Relaxed structures from a DFT study of Si on As's site at the intrinsic stacking fault on (111) in GaAs (F-43m)

They can include metastable forms, forms that only their symmetry keeps from distorting, and reference structures, such as a clean host or a free molecule. Many lattices were held, and may come from another functional. Learned potentials proposed many of the starting structures, and made any amorphous part.

A periodic cell with the fault and a point defect at one site (95 As, 96 Ga and 1 Si atoms, charge -1), relaxed in r2SCAN:
192
Lattice="12.0318 -6.9465 0 0 13.8931 0 0 0 26.2312" pbc="T T T"
As 6.017 -3.471 2.433
As 10.032 -3.475 2.429
As 4.019 -0.004 2.425
As 8.02 -0.001 2.434
As 2.005 3.484 2.425
As 6.011 3.471 2.43
As 10.025 3.476 2.434
As 0.003 6.947 2.432
As 4.008 6.948 2.434
As 8.022 6.945 2.434
As 12.023 6.942 2.426
As 2.005 10.426 2.429
Ga 8.024 -4.63 3.243
Ga 10.028 -1.159 3.244
Ga 2.005 -1.144 3.242
Ga 0.011 2.31 3.242
Ga 4 2.31 3.242
Ga 8.019 2.317 3.244
Ga 6.015 5.787 3.244
Ga 0.002 9.265 3.244
Ga 4.01 9.265 3.244
Ga 6.011 -1.154 3.253
Ga 2.005 5.783 3.253
Ga 10.032 5.793 3.253
As 8.023 -4.631 5.706
As 2.005 -1.157 5.706
As 6.019 -1.159 5.713
As 10.028 -1.158 5.707
As 0 2.316 5.706
As 4.01 2.316 5.706
As 8.02 2.316 5.707
As 2.006 5.793 5.713
As 6.015 5.788 5.707
As 10.023 5.788 5.714
As 0.001 9.264 5.706
As 4.011 9.264 5.707
Ga 10.029 -5.788 6.525
Ga 4.01 -2.313 6.525
Ga 8.024 -2.316 6.527
Ga 2.005 1.159 6.525
Ga 6.014 1.159 6.526
Ga 10.027 1.159 6.522
Ga 0.002 4.631 6.525
Ga 4.01 4.63 6.526
Ga 8.02 4.631 6.528
Ga 2.006 8.108 6.527
Ga 6.016 8.105 6.522
Ga 0.001 11.58 6.525
As 10.027 -5.788 8.984
As 4.01 -2.315 8.984
As 8.023 -2.316 8.985
As 2.005 1.159 8.984
As 6.016 1.159 8.984
As 10.026 1.158 8.981
As 0 4.631 8.984
As 4.011 4.631 8.984
As 8.02 4.631 8.986
As 2.006 8.107 8.985
As 6.016 8.105 8.981
As 0 11.578 8.984
Ga 6.016 -3.473 9.807
Ga 10.028 -3.473 9.81
Ga 0.001 0.001 9.808
Ga 4.011 0.001 9.809
Ga 8.022 0.001 9.808
Ga 2.006 3.474 9.809
Ga 6.015 3.474 9.811
Ga 10.027 3.474 9.807
Ga 0 6.948 9.807
Ga 4.011 6.947 9.808
Ga 8.021 6.948 9.808
Ga 2.006 10.422 9.81
As 6.015 -3.473 12.276
As 10.026 -3.473 12.278
As 0 0.001 12.277
As 4.01 0.001 12.278
As 8.021 0.001 12.276
As 2.005 3.474 12.278
As 6.016 3.474 12.279
As 10.027 3.473 12.276
As -0.001 6.947 12.276
As 4.011 6.947 12.276
As 8.021 6.948 12.276
As 2.005 10.42 12.278
Ga 10.026 -5.789 13.106
Ga 4.011 -2.315 13.107
Ga 8.019 -2.315 13.104
Ga 2.005 1.158 13.108
Ga 6.016 1.158 13.107
Ga 10.026 1.158 13.106
Ga 0 4.632 13.106
Ga 4.01 4.632 13.107
Ga 8.022 4.632 13.105
Ga 2.005 8.103 13.104
Ga 6.016 8.105 13.107
Ga -0.001 11.578 13.106
As 10.027 -5.788 15.572
As 4.011 -2.315 15.572
As 8.019 -2.314 15.57
As 2.006 1.158 15.574
As 6.016 1.159 15.572
As 10.027 1.158 15.572
As 0 4.631 15.572
As 4.011 4.631 15.572
As 8.024 4.633 15.57
As 2.006 8.102 15.57
As 6.016 8.105 15.573
As 0.001 11.578 15.572
Ga 6.016 -3.472 16.397
Ga 10.024 -3.471 16.394
Ga 0 0 16.399
Ga 4.012 0 16.4
Ga 8.021 0.001 16.398
Ga 2.006 3.474 16.4
Ga 6.019 3.476 16.394
Ga 10.028 3.474 16.398
Ga 0.001 6.946 16.397
Ga 4.011 6.946 16.398
Ga 8.023 6.948 16.398
Ga 2.006 10.417 16.394
As 6.014 -3.472 18.849
As 10.023 -3.471 18.843
As 0.002 0.001 18.849
As 4.009 0.001 18.85
As 8.019 0.001 18.85
As 2.005 3.471 18.85
As 6.019 3.475 18.843
As 10.028 3.475 18.849
As 0 6.945 18.849
As 4.011 6.945 18.85
As 8.023 6.948 18.849
As 2.005 10.416 18.843
Ga 8.021 -4.629 19.671
Ga 12.026 -4.628 19.674
Ga 6.013 -1.156 19.675
Ga 10.025 -1.158 19.671
Ga 4.016 2.319 19.674
Ga 8.022 2.318 19.671
Ga 2.005 5.786 19.675
Ga 6.018 5.788 19.671
Ga 10.03 5.791 19.675
Ga 0.002 9.261 19.671
Ga 4.01 9.261 19.671
Ga 2.005 12.729 19.674
As 8.022 -4.63 22.123
As 6.009 -1.154 22.127
As 10.027 -1.159 22.123
As 2.005 -1.145 22.116
As 0.011 2.309 22.116
As 4 2.309 22.116
As 8.02 2.316 22.124
As 2.006 5.781 22.127
As 6.016 5.787 22.124
As 10.033 5.793 22.127
As 0.001 9.263 22.123
As 4.009 9.263 22.123
Ga 10.036 -5.779 22.949
Ga 8.017 -2.312 22.941
Ga 12.029 -2.328 22.949
Ga 6.007 1.167 22.949
Ga 10.027 1.158 22.94
Ga 4.014 4.619 22.949
Ga 8.026 4.634 22.941
Ga 2.005 8.099 22.941
Ga 6.016 8.105 22.94
Ga 0.013 11.581 22.949
Ga 3.998 11.581 22.949
Ga 2.006 1.158 23.018
As 4.019 -2.307 25.403
As 8.023 -2.316 25.396
As 6.014 1.146 25.403
Si 2.005 1.158 25.394
As 10.026 1.158 25.395
As 0.011 4.634 25.403
As 4 4.636 25.403
As 8.02 4.631 25.397
As 12.023 4.639 25.403
As 2.005 8.106 25.396
As 6.016 8.105 25.395
As 10.029 8.093 25.403
Ga 10.035 -3.478 26.195
Ga 0.065 0.038 26.182
Ga 3.947 0.038 26.181
Ga 8.02 0.004 26.202
Ga 12.03 -0.003 26.201
Ga 2.006 3.4 26.182
Ga 6.008 3.469 26.196
Ga 10.03 3.473 26.202
Ga 4.013 6.945 26.203
Ga 8.023 6.95 26.202
Ga 2.005 10.43 26.195
Ga 6.013 10.42 26.201
